Relaxed crystal structures

Ba2Ti11O24 (P1), relaxed in HSE06:
{"group": "P1", "cell": {"a": 7.156, "b": 7.388, "c": 8.878, "alpha": 77.91, "beta": 77.69, "gamma": 85.45}, "sites": [["Ba", "1a", -0.0075, -0.0181, 0.0105], ["Ba", "1a", 0.016, 0.0101, 0.4414], ["Ti", "1a", 0.2075, 0.539, 0.7571], ["Ti", "1a", 0.2123, 0.5381, 0.4217], ["Ti", "1a", 0.2196, 0.5185, 0.0934], ["Ti", "1a", 0.4997, 0.1668, 0.9468], ["Ti", "1a", 0.4999, 0.1861, 0.6053], ["Ti", "1a", 0.5209, 0.1698, 0.2656], ["Ti", "1a", 0.5356, 0.8196, 0.4818], ["Ti", "1a", 0.536, 0.8185, 0.8375], ["Ti", "1a", 0.8274, 0.4918, 0.3247], ["Ti", "1a", 0.8297, 0.4858, 0.0041], ["Ti", "1a", 0.8408, 0.4619, 0.6692], ["O", "1a", 0.0504, 0.6397, 0.9309], ["O", "1a", 0.0514, 0.6446, 0.6031], ["O", "1a", 0.0585, 0.6481, 0.2639], ["O", "1a", 0.3186, 0.3911, 0.5981], ["O", "1a", 0.3227, 0.3915, 0.9264], ["O", "1a", 0.3361, 0.4039, 0.264], ["O", "1a", 0.3659, 0.0896, 0.1489], ["O", "1a", 0.3678, 0.063, 0.8165], ["O", "1a", 0.3752, 0.0672, 0.4737], ["O", "1a", 0.3557, 0.7239, 0.0115], ["O", "1a", 0.3607, 0.7338, 0.3912], ["O", "1a", 0.3821, 0.7229, 0.6972], ["O", "1a", 0.6457, 0.2899, 0.7234], ["O", "1a", 0.6558, 0.2904, 0.4014], ["O", "1a", 0.667, 0.2727, 0.0573], ["O", "1a", 0.6511, 0.9508, 0.6178], ["O", "1a", 0.6671, 0.9596, 0.9265], ["O", "1a", 0.6869, 0.9671, 0.2999], ["O", "1a", 0.7105, 0.6112, 0.8314], ["O", "1a", 0.7177, 0.6221, 0.4937], ["O", "1a", 0.7208, 0.6085, 0.1601], ["O", "1a", 0.9776, 0.3568, 0.8254], ["O", "1a", 0.9821, 0.3573, 0.1643], ["O", "1a", 0.9808, 0.3636, 0.4946]]}

TiO2 (I4/m), relaxed in HSE06:
{"group": "I4/m", "cell": {"a": 10.165, "c": 2.953}, "sites": [["Ti", "8h", 0.3568, 0.1732, 0], ["O", "8h", 0.1567, 0.2106, 0], ["O", "8h", 0.5411, 0.1636, 0]]}

Ti3Sn2O10 (Cmm2), relaxed in HSE06:
{"group": "Cmm2", "cell": {"a": 6.572, "b": 6.579, "c": 15.243}, "sites": [["Ti", "2a", 0, 0, 0], ["Ti", "2a", 0, 0, 0.192], ["Ti", "2a", 0, 0, 0.3916], ["Ti", "2a", 0, 0, 0.591], ["Ti", "2b", 0, 0.5, 0.0918], ["Ti", "2b", 0, 0.5, 0.6895], ["Sn", "2a", 0, 0, 0.791], ["Sn", "2b", 0, 0.5, 0.2893], ["Sn", "2b", 0, 0.5, 0.4927], ["Sn", "2b", 0, 0.5, 0.8947], ["O", "4d", 0.2972, 0, 0.391], ["O", "4d", 0.3003, 0, 0.1869], ["O", "4d", 0.3001, 0, 0.5952], ["O", "4d", 0.3014, 0, 0.9996], ["O", "4d", 0.3093, 0, 0.7879], ["O", "4e", 0, 0.1869, 0.2906], ["O", "4e", 0, 0.1869, 0.4908], ["O", "4e", 0, 0.1909, 0.898], ["O", "4e", 0, 0.1935, 0.0935], ["O", "4e", 0, 0.1993, 0.6858]]}
